Relaxed structures from a DFT study of interstitial H near the interface of Si3N4 on the polar faces of Al0.25Ga0.75N

They can include metastable forms and reference structures, such as a clean host or a free molecule. Learned potentials proposed many of the starting structures, and made any amorphous part.

A periodic cell (Al20Ga55H22N146Si50, charge +1), relaxed in r2SCAN:
293
Lattice="11.4786 0 0 -0.4415 11.4701 0 -0.3003 -0.2072 23.7841" pbc="T T T"
H 7.313 10.345 0.022
N 10.191 1.206 0.479
N 0.039 6.633 0.534
N 9.171 4.415 0.673
N 6.979 1.993 0.763
N 3.825 2.719 0.829
N 0.746 3.529 0.829
N 6.083 5.033 0.76
N 2.123 8.897 0.82
N 10.553 9.687 0.824
N 4.295 11.082 0.769
N 1.635 0.42 0.927
N 3.094 5.809 0.94
N 8.297 7.368 0.898
N 5.23 8.044 0.887
N 7.468 10.433 1.017
Ga 8.73 2.512 1.203
Al 0.412 1.688 1.323
Ga 10.133 7.849 1.297
Al 9.248 10.981 1.314
Ga 6.517 0.292 1.384
Ga 3.356 0.9 1.422
Ga 5.677 3.199 1.382
Ga 2.573 4.101 1.443
Ga 10.948 4.876 1.388
Ga 7.827 5.572 1.432
Al 4.757 6.271 1.435
Ga 1.786 7.052 1.361
Al 0.845 10.19 1.379
Ga 6.974 8.624 1.495
Ga 3.895 9.333 1.48
N 0.375 1.77 3.242
N 8.768 2.543 3.22
N 6.496 0.226 3.338
N 5.654 3.328 3.346
N 10.96 4.848 3.305
N 10.096 7.829 3.265
N 0.873 10.08 3.297
N 9.219 10.946 3.272
N 3.479 0.962 3.374
N 2.575 4.063 3.395
N 7.817 5.556 3.359
N 4.817 6.331 3.361
N 1.73 7.117 3.365
N 6.932 8.599 3.412
N 3.893 9.323 3.41
Ga 1.681 0.45 3.904
Ga 10.106 1.324 3.851
Ga 6.985 2.024 3.911
Ga 9.194 4.305 3.939
Al 3.038 5.833 3.913
Ga 10.584 9.607 3.853
Ga 7.372 10.418 3.87
Ga 3.897 2.76 3.977
Ga 0.81 3.533 3.955
Al 6.08 5.061 3.963
Ga -0.033 6.605 3.983
Ga 8.325 7.345 3.959
Al 5.204 8.074 3.999
Al 2.139 8.856 3.987
Ga 4.324 11.15 4.021
N 10.103 1.289 5.833
N 2.994 5.849 5.842
N 10.54 9.649 5.843
N 1.685 0.46 5.883
N 6.986 1.959 5.887
N 3.892 2.753 5.922
N 0.773 3.55 5.912
N 9.248 4.309 5.893
N 6.104 5.047 5.851
N -0.038 6.57 5.939
N 8.335 7.371 5.901
N 5.19 8.134 5.882
N 2.154 8.86 5.894
N 7.38 10.452 5.861
Ga 9.181 10.959 5.935
N 4.364 11.133 5.975
Al 6.534 0.226 6.526
Ga 8.744 2.52 6.508
Ga 5.664 3.264 6.528
Ga 2.57 4.057 6.52
Al 10.98 4.807 6.519
Ga 7.868 5.564 6.493
Ga 4.77 6.32 6.513
Al 1.719 7.099 6.491
Ga 10.106 7.873 6.54
Ga 6.971 8.633 6.499
Al 3.89 9.368 6.519
Ga 3.451 0.968 6.559
Ga 0.399 1.749 6.553
Ga 0.835 10.153 6.559
H 9.439 10.612 7.776
N 6.545 0.208 8.428
N 8.764 2.492 8.446
N 10.993 4.786 8.414
N 7.831 5.555 8.428
N 1.729 7.094 8.38
N 6.949 8.624 8.441
N 3.928 9.327 8.408
N 3.422 0.998 8.521
N 0.419 1.696 8.519
N 5.637 3.279 8.485
N 2.614 4.003 8.479
N 4.83 6.312 8.471
N 10.116 7.921 8.482
N 0.844 10.184 8.532
N 9.234 10.876 8.732
Ga 9.202 4.312 9.033
Ga -0.032 6.592 9.033
Ga 8.322 7.357 9.027
Al 5.221 8.082 9.032
Ga 10.108 1.273 9.14
Ga 6.983 1.995 9.098
Al 3.902 2.754 9.104
Ga 0.849 3.519 9.138
Al 6.11 5.029 9.052
Ga 3.024 5.811 9.094
Ga 2.169 8.849 9.122
Ga 7.378 10.385 9.132
Ga 4.307 11.132 9.07
Al 1.722 0.45 9.179
Ga 10.639 9.627 9.33
N 6.131 4.996 10.943
N 8.348 7.378 10.931
N 5.216 8.082 10.915
N 3.906 2.76 11.001
N 9.196 4.306 10.952
N 2.967 5.836 11.038
N -0.015 6.635 10.953
N 4.266 11.045 11.006
N 1.686 0.445 11.096
N 10.071 1.291 11.07
N 7.042 1.976 11.063
N 0.821 3.486 11.133
N 2.185 8.802 11.086
N 7.426 10.405 11.075
N 10.579 9.736 11.289
Ga 10.97 4.857 11.537
Ga 6.46 0.169 11.61
Al 8.786 2.576 11.592
Ga 5.67 3.225 11.639
Ga 7.86 5.613 11.591
Ga 4.785 6.267 11.563
Ga 10.1 7.875 11.641
Ga 6.983 8.585 11.584
Al 3.935 9.262 11.616
Ga 3.475 0.966 11.717
Al 0.359 1.7 11.671
Al 1.674 7.065 11.686
Ga 2.609 4.052 11.79
Ga 9.131 11.021 11.797
Ga 0.968 10.113 11.914
H 0.234 1.491 13.245
H 3.686 1.111 13.289
N 6.092 0.015 13.435
N 8.943 2.94 13.393
N 10.796 5.192 13.459
N 8.073 5.76 13.503
N 5.009 6.105 13.456
N 9.99 7.801 13.521
N 6.981 8.272 13.462
N 1.394 7.149 13.554
N 4.061 8.688 13.561
N 5.579 3.138 13.731
N 2.954 4.273 13.66
N 9.026 -0.011 13.812
N 1.587 9.829 13.828
H 6.552 3.393 13.944
H -0.015 4.522 13.88
Si 9.149 4.559 13.945
Si 8.392 7.402 14.025
H 4.263 9.621 13.959
Si -0.209 6.83 14.133
Si 5.488 7.612 14.054
Si 4.557 4.653 14.218
H 0.449 2.642 14.306
Si 2.387 8.336 14.327
H 9.324 10.966 14.372
Si 5.616 1.347 14.47
Si 6.958 11.18 14.496
Si 8.844 1.72 14.578
N 0.554 3.386 15.009
Si 2.175 3.896 15.126
Si 0.9 10.603 15.119
N 7.269 1.382 15.159
N 1.529 0.804 15.381
N 10.672 10.646 15.534
N 9.204 4.315 15.611
N 3.376 2.738 15.71
N 8.461 7.847 15.726
N 4.662 0.466 15.778
N 10.1 1.833 15.775
N 5.687 7.651 15.763
N 6.588 10.172 15.795
N 4.711 4.837 15.948
N -0.381 6.785 15.88
Si 10.62 3.455 16.036
N 2.807 8.042 16.013
Si -0.096 0.805 16.142
Si 3.026 1.178 16.148
H 9.039 5.106 16.22
N 1.951 5.252 16.249
Si 7.034 8.584 16.304
Si 4.542 3.346 16.845
Si 9.805 7.579 16.758
Si 4.37 7.927 16.757
N 1.283 10.019 16.756
Si 5.268 10.861 16.787
H 6.434 2.074 16.937
Si 0.502 5.747 17.015
Si 3.444 5.395 17.057
Si -0.369 10.194 17.155
N 4.243 9.574 17.392
N 11.077 4.206 17.477
Si 2.508 9.164 17.459
N 5.701 2.37 17.589
H 6.809 6.045 17.699
N 2.593 1.352 17.794
N 10.297 8.913 17.798
N -0.145 0.312 17.865
N 9.398 6.429 17.95
N 6.853 0.12 18.036
N 4.054 6.701 17.959
N 7.081 8.764 18.015
N 3.493 4.006 18.058
H 2.032 0.617 18.197
N 0.606 6.744 18.45
H 8.749 2.136 18.492
Si 7.926 5.99 18.655
Si 7.371 10.358 18.74
Si 2.667 2.735 18.793
Si 10.06 3.884 18.913
Si 5.918 1.276 19.014
N 9.639 2.203 18.981
N 8.353 4.426 19.201
Si 10.566 6.51 19.232
N 2.106 8.848 19.195
Si 10.357 0.682 19.275
N 8.976 10.668 19.365
Si 10.109 9.295 19.5
Si 6.497 8.123 19.577
Si 4.272 6.277 19.68
N 4.976 -0.062 19.814
N 1.291 3.027 19.822
Si 1.606 7.268 19.799
N 10.926 4.976 19.94
N 3.802 2.307 19.986
N 5.424 4.904 20.023
N 2.563 5.858 20.135
N 7.496 6.862 20.109
N 4.89 7.923 20.132
N 6.396 2.475 20.239
N 9.9 7.771 20.177
N 6.635 9.753 20.178
Si 7.107 4.043 20.294
N 2.138 0.319 20.366
Si 1.714 10.064 20.437
Si 1.125 4.655 20.467
N -0.031 9.888 20.459
Si 3.77 0.745 20.648
Si 4.89 3.372 20.612
Si 4.778 9.735 20.658
Si 1.123 1.597 20.905
N 10.983 0.937 20.997
H -0.391 10.701 20.973
Si 8.692 7.378 21.324
N 0.706 7.373 21.42
H 0.165 8.238 21.377
N 3.133 9.875 21.534
Si 7.255 10.095 21.772
N 8.362 0.285 22.014
N 7.344 4.325 22.035
N 0.775 4.833 22.182
N 9.545 6.034 22.218
N 8.207 8.752 22.185
H 7.552 0.843 22.309
N 4.066 0.944 22.33
N 4.502 3.652 22.269
N 5.527 10.149 22.268
Si 9.802 1.26 22.358
N 1.66 2.297 22.395
N 10.101 3.039 22.376
H 5.468 6.15 22.391
Si -0.163 6.244 22.492
Si 8.954 4.412 22.679
Si 5.759 4.758 22.786
Si 4.041 10.828 22.801
Si 3.416 2.417 22.889
Si 0.366 3.355 22.888
H 4.945 7.891 23.649
H 1.905 8.662 23.582
H 10.183 9.467 23.583
H 7.942 7.31 23.669

A periodic cell (Al20Ga55H22N146Si50, charge -1), relaxed in r2SCAN:
293
Lattice="11.4786 0 0 -0.4415 11.4701 0 -0.3003 -0.2072 23.7841" pbc="T T T"
H 7.282 10.364 0.006
N 10.197 1.204 0.467
N 0.045 6.639 0.525
N 9.171 4.412 0.667
N 6.977 1.988 0.759
N 3.828 2.722 0.835
N 0.748 3.526 0.831
N 6.088 5.032 0.759
N 2.122 8.913 0.827
N 10.562 9.692 0.809
N 4.3 11.088 0.774
N 1.631 0.426 0.942
N 3.107 5.804 0.917
N 8.299 7.381 0.897
N 5.234 8.047 0.892
N 7.469 10.441 0.994
Ga 8.73 2.497 1.234
Ga 10.138 7.868 1.319
Al 9.252 10.973 1.32
Ga 6.532 0.291 1.425
Ga 3.353 0.902 1.446
Al 0.402 1.69 1.364
Ga 5.686 3.197 1.404
Ga 10.949 4.878 1.391
Ga 7.834 5.582 1.433
Al 4.762 6.273 1.448
Ga 1.804 7.057 1.357
Al 0.835 10.197 1.418
Ga 2.574 4.107 1.463
Ga 6.978 8.646 1.516
Ga 3.898 9.338 1.492
N 8.783 2.499 3.222
N 9.229 10.935 3.231
N 0.354 1.771 3.276
N 10.96 4.855 3.289
N 7.825 5.553 3.343
N 1.76 7.127 3.336
N 10.103 7.846 3.266
N 0.855 10.085 3.325
N 6.521 0.216 3.365
N 3.484 0.966 3.387
N 5.66 3.332 3.357
N 2.566 4.069 3.407
N 4.829 6.335 3.365
N 6.934 8.631 3.416
N 3.896 9.334 3.412
Ga 1.674 0.456 3.933
Ga 10.095 1.241 3.945
Ga 6.993 2.02 3.936
Ga 9.195 4.276 3.923
Al 3.048 5.84 3.931
Ga 8.322 7.358 3.95
Ga 3.896 2.769 3.998
Ga 0.785 3.543 3.998
Al 6.101 5.069 3.989
Ga -0.012 6.621 3.96
Al 5.215 8.088 4.008
Al 2.138 8.866 3.993
Ga 10.543 9.636 3.953
Ga 7.452 10.44 3.966
Ga 4.34 11.154 4.036
N 9.226 4.219 5.831
N 1.681 0.472 5.901
N 10.097 1.207 5.894
N 6.968 1.956 5.901
N 3.885 2.767 5.937
N 0.731 3.592 5.948
N 6.141 5.058 5.87
N 3.025 5.851 5.851
N 0.067 6.59 5.862
N 8.282 7.412 5.853
N 5.179 8.143 5.887
N 2.174 8.874 5.893
N 10.527 9.609 5.898
N 7.414 10.473 5.917
N 4.363 11.141 5.986
Al 6.541 0.221 6.532
Ga 8.755 2.48 6.498
Ga 5.673 3.284 6.532
Ga 2.54 4.069 6.528
Ga 7.979 5.585 6.527
Ga 4.802 6.32 6.517
Al 1.748 7.11 6.478
Ga 6.966 8.658 6.491
Al 3.891 9.377 6.524
Ga 0.812 10.14 6.549
Ga 9.22 10.891 6.541
Ga 3.444 0.977 6.563
Ga 0.372 1.771 6.561
Al 10.875 4.918 6.572
Ga 10.097 7.751 6.562
H 9.701 6.065 7.194
N 6.537 0.219 8.439
N 1.723 7.1 8.378
N 6.948 8.627 8.445
N 3.924 9.333 8.417
N 3.425 1.005 8.53
N 0.423 1.694 8.538
N 8.759 2.512 8.45
N 5.628 3.282 8.497
N 2.621 4.007 8.493
N 11.036 4.755 8.492
N 7.787 5.547 8.479
N 4.82 6.321 8.483
N 10.12 7.956 8.526
N 0.854 10.2 8.528
N 9.212 10.928 8.498
Ga 9.204 4.33 9.03
Ga -0.049 6.602 9.031
Ga 8.325 7.355 9.013
Al 5.226 8.092 9.026
Ga 10.088 1.248 9.105
Ga 6.986 2.006 9.086
Al 3.902 2.759 9.101
Al 6.089 5.032 9.061
Ga 3.014 5.819 9.086
Ga 2.151 8.858 9.108
Ga 7.432 10.408 9.077
Ga 4.311 11.138 9.062
Al 1.722 0.455 9.17
Ga 0.861 3.502 9.154
Ga 10.564 9.713 9.198
N 8.341 7.385 10.932
N 5.211 8.091 10.919
N 3.904 2.765 11.008
N 9.191 4.315 10.964
N 6.117 5.002 10.96
N 2.961 5.844 11.042
N -0.015 6.647 10.963
N 7.433 10.413 11.046
N 4.264 11.052 11.008
N 1.695 0.458 11.107
N 10.07 1.302 11.057
N 7.04 1.982 11.067
N 2.179 8.809 11.084
N 0.827 3.486 11.166
N 10.562 9.769 11.23
Ga 10.97 4.866 11.518
Ga 6.468 0.168 11.584
Al 8.786 2.583 11.579
Ga 5.67 3.231 11.631
Ga 7.857 5.622 11.577
Ga 4.777 6.277 11.557
Ga 10.099 7.908 11.597
Ga 6.984 8.599 11.561
Al 3.928 9.27 11.602
Ga 3.484 0.973 11.708
Al 0.351 1.703 11.667
Al 1.668 7.074 11.677
Ga 2.605 4.059 11.786
Ga 9.133 11.032 11.752
Ga 0.944 10.121 11.869
H 0.209 1.486 13.244
H 3.773 1.141 13.297
N 6.09 0 13.418
N 8.937 2.946 13.39
N 10.789 5.205 13.454
N 8.069 5.774 13.501
N 5 6.117 13.46
N 9.99 7.822 13.498
N 6.976 8.29 13.455
N 1.394 7.154 13.554
N 4.055 8.697 13.56
N 5.573 3.147 13.73
N 2.953 4.278 13.662
N 9.014 0.002 13.809
N 1.577 9.835 13.822
H 6.546 3.392 13.946
H -0.019 4.538 13.867
Si 9.144 4.569 13.931
H 4.259 9.634 13.948
Si 8.392 7.418 14.003
Si 5.486 7.625 14.043
Si -0.217 6.844 14.112
Si 4.555 4.66 14.212
H 0.438 2.649 14.291
Si 2.381 8.346 14.317
Si 5.583 1.339 14.43
H 9.314 10.974 14.353
Si 6.949 11.186 14.484
Si 8.827 1.722 14.566
N 0.548 3.385 15.003
N 7.244 1.387 15.14
Si 2.169 3.899 15.118
Si 0.892 10.605 15.111
N 1.519 0.807 15.379
N 10.666 10.649 15.535
N 9.198 4.324 15.602
N 3.365 2.738 15.71
N 8.461 7.861 15.714
N 4.649 0.46 15.769
N 10.085 1.838 15.773
N 5.685 7.658 15.758
N 6.583 10.18 15.79
N 4.707 4.837 15.947
N -0.386 6.795 15.869
Si 10.611 3.459 16.023
N 2.803 8.048 16.011
Si -0.108 0.811 16.134
Si 3.018 1.177 16.144
H 9.045 5.121 16.205
N 1.946 5.253 16.247
Si 7.032 8.591 16.294
Si 9.803 7.588 16.747
Si 4.367 7.931 16.749
Si 4.535 3.346 16.837
N 1.281 10.027 16.755
Si 5.262 10.866 16.776
H 6.415 2.062 16.916
Si 0.496 5.754 17.002
Si 3.44 5.395 17.052
Si -0.37 10.203 17.154
N 4.241 9.577 17.39
N 11.069 4.21 17.465
Si 2.505 9.166 17.453
N 5.693 2.366 17.577
H 6.809 6.048 17.687
N 2.589 1.352 17.792
N 10.296 8.919 17.794
N -0.151 0.319 17.863
N 9.396 6.437 17.94
N 6.85 0.124 18.032
N 4.051 6.703 17.953
N 7.08 8.77 18.009
N 3.489 4.006 18.053
H 2.028 0.617 18.196
N 0.604 6.748 18.44
H 8.745 2.138 18.493
Si 7.925 5.994 18.645
Si 7.367 10.362 18.735
Si 2.665 2.734 18.791
Si 10.057 3.887 18.903
Si 5.912 1.281 19.007
N 9.637 2.207 18.979
N 8.349 4.429 19.191
Si 10.565 6.513 19.223
N 2.104 8.85 19.191
Si 10.357 0.687 19.279
N 8.973 10.673 19.361
Si 10.106 9.298 19.497
Si 6.497 8.128 19.572
Si 4.27 6.279 19.674
N 4.973 -0.058 19.808
N 1.289 3.028 19.818
Si 1.602 7.268 19.794
N 10.924 4.978 19.928
N 3.804 2.307 19.979
N 5.42 4.905 20.012
N 2.561 5.86 20.127
N 7.495 6.864 20.098
N 4.89 7.926 20.126
N 6.394 2.481 20.227
N 9.898 7.772 20.169
N 6.633 9.757 20.172
Si 7.106 4.048 20.291
N 2.137 0.321 20.363
Si 1.714 10.066 20.435
Si 1.119 4.653 20.467
N -0.032 9.89 20.452
Si 4.889 3.374 20.61
Si 3.769 0.747 20.651
Si 4.777 9.743 20.658
Si 1.122 1.598 20.908
N 10.983 0.936 20.996
H -0.391 10.706 20.966
Si 8.693 7.374 21.32
N 0.703 7.369 21.41
H 0.163 8.234 21.371
N 3.134 9.882 21.529
Si 7.257 10.098 21.77
N 8.363 0.287 22.01
N 7.344 4.325 22.027
N 0.77 4.83 22.177
N 9.544 6.03 22.207
N 8.205 8.751 22.165
N 4.068 0.948 22.328
N 4.503 3.652 22.264
N 5.526 10.154 22.258
H 7.561 0.83 22.354
Si 9.804 1.258 22.38
N 1.665 2.3 22.39
N 10.106 3.038 22.369
H 5.471 6.142 22.383
Si -0.164 6.245 22.501
Si 8.954 4.406 22.684
Si 5.76 4.754 22.796
Si 4.046 10.835 22.814
Si 3.419 2.418 22.901
Si 0.368 3.352 22.896
H 1.897 8.7 23.59
H 10.217 9.471 23.569
H 7.943 7.331 23.671
H 4.95 7.892 23.655

A periodic cell (Al20Ga55H22N146Si50, charge -1), relaxed in r2SCAN:
293
Lattice="11.4786 0 0 -0.4415 11.4701 0 -0.3003 -0.2072 23.7841" pbc="T T T"
H 7.232 10.3 0.01
N 10.195 1.197 0.457
N 0.044 6.623 0.535
N 9.171 4.411 0.674
N 6.979 1.974 0.759
N 3.828 2.718 0.829
N 0.748 3.518 0.831
N 6.086 5.024 0.767
N 2.128 8.89 0.827
N 10.561 9.672 0.795
N 4.306 11.072 0.773
N 1.64 0.412 0.913
N 3.098 5.801 0.94
N 8.291 7.369 0.907
N 5.24 8.039 0.915
N 7.46 10.416 0.987
Ga 8.727 2.501 1.233
Al 0.408 1.671 1.342
Ga 10.133 7.846 1.314
Al 9.244 10.958 1.291
Ga 6.539 0.276 1.431
Ga 3.361 0.891 1.426
Ga 5.685 3.183 1.4
Ga 10.95 4.862 1.407
Ga 7.831 5.572 1.448
Ga 1.79 7.047 1.384
Al 0.841 10.183 1.392
Ga 2.574 4.096 1.466
Al 4.757 6.267 1.458
Ga 3.896 9.328 1.503
Ga 6.984 8.633 1.554
N 0.36 1.746 3.244
N 8.775 2.526 3.22
N 9.227 10.931 3.198
N 10.966 4.83 3.313
N 10.098 7.815 3.259
N 0.863 10.071 3.291
N 6.538 0.203 3.372
N 3.511 0.956 3.355
N 5.66 3.322 3.352
N 2.568 4.052 3.409
N 7.818 5.545 3.365
N 4.818 6.328 3.376
N 1.733 7.112 3.374
N 3.892 9.32 3.424
N 6.947 8.616 3.457
Ga 1.7 0.441 3.895
Ga 10.086 1.246 3.905
Ga 6.996 2.013 3.936
Al 3.034 5.826 3.94
Ga 10.545 9.628 3.893
Ga 3.901 2.751 3.99
Ga 0.799 3.49 3.992
Ga 9.198 4.283 3.952
Al 6.083 5.056 3.978
Ga -0.036 6.597 3.994
Ga 8.332 7.34 3.978
Al 5.213 8.081 4.024
Al 2.124 8.863 4.016
Ga 7.476 10.438 3.994
Ga 4.351 11.143 4.038
N 1.778 0.474 5.823
N 10.034 1.281 5.814
N 10.518 9.564 5.804
N 6.97 1.963 5.904
N 3.9 2.76 5.93
N 0.763 3.496 5.941
N 9.242 4.311 5.9
N 6.1 5.044 5.862
N 2.99 5.84 5.86
N -0.028 6.529 5.942
N 8.321 7.349 5.912
N 5.189 8.132 5.901
N 2.144 8.866 5.912
N 7.462 10.464 5.939
N 4.393 11.123 5.986
Al 6.571 0.205 6.535
Ga 8.747 2.508 6.498
Ga 5.663 3.262 6.538
Ga 2.547 4.034 6.526
Al 10.987 4.772 6.525
Ga 7.866 5.558 6.5
Ga 4.767 6.322 6.52
Al 1.713 7.107 6.495
Ga 10.109 7.845 6.515
Ga 6.986 8.661 6.506
Al 3.876 9.368 6.527
Ga 3.476 0.965 6.551
Ga 0.355 1.605 6.59
Ga 0.747 10.223 6.578
Ga 9.332 10.945 6.573
H -0.072 -0.054 7.201
N 6.526 0.214 8.444
N 10.99 4.796 8.427
N 7.827 5.551 8.44
N 1.729 7.087 8.39
N 3.929 9.324 8.422
N 3.42 1 8.526
N 8.76 2.497 8.452
N 5.631 3.282 8.5
N 2.616 4.007 8.492
N 4.828 6.311 8.482
N 10.107 7.913 8.467
N 6.94 8.615 8.454
N 0.431 1.739 8.6
N 0.882 10.163 8.585
N 9.161 10.899 8.555
Ga 9.201 4.305 9.027
Ga -0.041 6.607 9.025
Ga 8.319 7.362 9.012
Al 5.223 8.085 9.03
Ga 10.095 1.224 9.115
Ga 6.985 1.992 9.09
Al 3.896 2.753 9.103
Ga 0.845 3.532 9.149
Al 6.108 5.03 9.052
Ga 3.022 5.809 9.089
Ga 2.166 8.842 9.127
Ga 7.404 10.397 9.099
Ga 4.301 11.132 9.063
Al 1.716 0.452 9.186
Ga 10.562 9.704 9.186
N 6.129 5.002 10.949
N 8.345 7.38 10.928
N 5.211 8.083 10.923
N 3.902 2.764 11.01
N 9.193 4.31 10.957
N 2.966 5.839 11.044
N -0.018 6.645 10.955
N 4.259 11.047 11.013
N 1.696 0.458 11.126
N 10.066 1.297 11.07
N 7.038 1.977 11.07
N 2.188 8.795 11.105
N 7.417 10.403 11.069
N 0.819 3.509 11.159
N 10.56 9.755 11.223
Ga 10.964 4.871 11.53
Ga 6.461 0.163 11.594
Al 8.785 2.576 11.584
Ga 5.671 3.23 11.628
Ga 7.863 5.619 11.58
Ga 4.782 6.271 11.557
Ga 10.099 7.904 11.604
Ga 6.982 8.591 11.569
Al 3.931 9.264 11.614
Ga 3.485 0.971 11.716
Al 0.351 1.715 11.658
Al 1.671 7.066 11.683
Ga 9.127 11.022 11.745
Ga 2.602 4.059 11.788
Ga 0.945 10.113 11.865
H 0.222 1.527 13.24
H 3.798 1.151 13.307
N 6.084 -0.009 13.425
N 8.932 2.946 13.394
N 10.786 5.202 13.461
N 8.07 5.77 13.502
N 5.004 6.108 13.459
N 9.989 7.816 13.502
N 6.976 8.278 13.46
N 1.392 7.145 13.559
N 4.058 8.689 13.569
N 5.571 3.145 13.726
N 2.951 4.273 13.665
N 9.009 0 13.814
N 1.576 9.828 13.827
H 6.544 3.387 13.948
H -0.021 4.535 13.871
Si 9.141 4.565 13.938
Si 8.393 7.413 14.009
Si 5.486 7.615 14.048
H 4.263 9.624 13.96
Si -0.218 6.84 14.12
Si 4.555 4.653 14.212
H 0.436 2.653 14.29
Si 2.381 8.341 14.321
Si 5.57 1.332 14.428
H 9.31 10.972 14.356
Si 6.945 11.185 14.489
Si 8.822 1.719 14.569
N 0.546 3.384 15.009
N 7.237 1.385 15.141
Si 2.168 3.895 15.122
Si 0.892 10.601 15.114
N 1.518 0.804 15.38
N 10.666 10.645 15.537
N 9.196 4.322 15.609
N 3.364 2.733 15.713
N 8.461 7.856 15.719
N 4.644 0.454 15.774
N 10.082 1.835 15.774
N 5.685 7.65 15.762
N 6.581 10.175 15.793
N 4.707 4.832 15.947
N -0.386 6.792 15.875
Si 10.609 3.456 16.028
N 2.802 8.043 16.015
Si -0.11 0.808 16.134
Si 3.015 1.172 16.148
H 9.044 5.119 16.212
N 1.947 5.25 16.252
Si 7.031 8.587 16.297
Si 4.535 3.341 16.839
Si 9.803 7.585 16.753
Si 4.367 7.926 16.753
N 1.281 10.024 16.759
Si 5.261 10.862 16.779
H 6.413 2.056 16.915
Si 0.496 5.75 17.007
Si 3.441 5.391 17.055
Si -0.37 10.2 17.157
N 4.241 9.572 17.394
N 11.068 4.207 17.47
Si 2.504 9.162 17.456
N 5.694 2.362 17.579
H 6.809 6.045 17.693
N 2.588 1.349 17.795
N 10.297 8.916 17.798
N -0.152 0.317 17.863
N 9.396 6.434 17.946
N 6.852 0.12 18.033
N 4.052 6.698 17.956
N 7.082 8.765 18.011
N 3.491 4.002 18.056
H 2.028 0.615 18.201
N 0.604 6.744 18.445
H 8.747 2.137 18.49
Si 7.925 5.991 18.651
Si 7.369 10.359 18.736
Si 2.666 2.732 18.794
Si 10.057 3.885 18.908
Si 5.915 1.278 19.009
N 9.636 2.205 18.98
N 8.351 4.427 19.197
Si 10.566 6.51 19.228
N 2.103 8.846 19.194
Si 10.357 0.685 19.279
N 8.975 10.67 19.364
Si 10.108 9.296 19.501
Si 6.499 8.125 19.576
Si 4.272 6.277 19.677
N 4.975 -0.059 19.809
N 1.289 3.026 19.819
Si 1.603 7.266 19.799
N 10.925 4.976 19.933
N 3.802 2.306 19.985
N 5.422 4.904 20.016
N 2.563 5.858 20.131
N 7.497 6.862 20.104
N 4.891 7.923 20.127
N 6.394 2.479 20.229
N 9.9 7.77 20.173
N 6.636 9.755 20.173
Si 7.107 4.046 20.297
N 2.138 0.318 20.366
Si 1.715 10.063 20.438
Si 1.12 4.651 20.469
N -0.031 9.888 20.456
Si 4.889 3.373 20.611
Si 3.77 0.743 20.654
Si 4.779 9.74 20.658
Si 1.122 1.596 20.908
N 10.983 0.936 20.995
H -0.39 10.704 20.97
Si 8.695 7.374 21.325
N 0.705 7.367 21.417
H 0.164 8.231 21.377
N 3.137 9.879 21.529
Si 7.259 10.099 21.772
N 8.361 0.288 22.006
N 7.345 4.323 22.034
N 0.773 4.828 22.18
N 9.547 6.031 22.214
N 8.207 8.752 22.168
N 4.069 0.943 22.331
N 4.505 3.65 22.266
N 5.528 10.15 22.258
H 7.561 0.826 22.363
Si 9.802 1.258 22.377
N 1.666 2.299 22.389
N 10.105 3.039 22.37
H 5.47 6.14 22.393
Si -0.161 6.24 22.507
Si 8.956 4.407 22.689
Si 5.761 4.751 22.802
Si 4.049 10.828 22.814
Si 3.42 2.416 22.898
Si 0.368 3.351 22.896
H 1.914 8.652 23.591
H 10.208 9.439 23.555
H 7.919 7.32 23.682
H 4.971 7.889 23.679
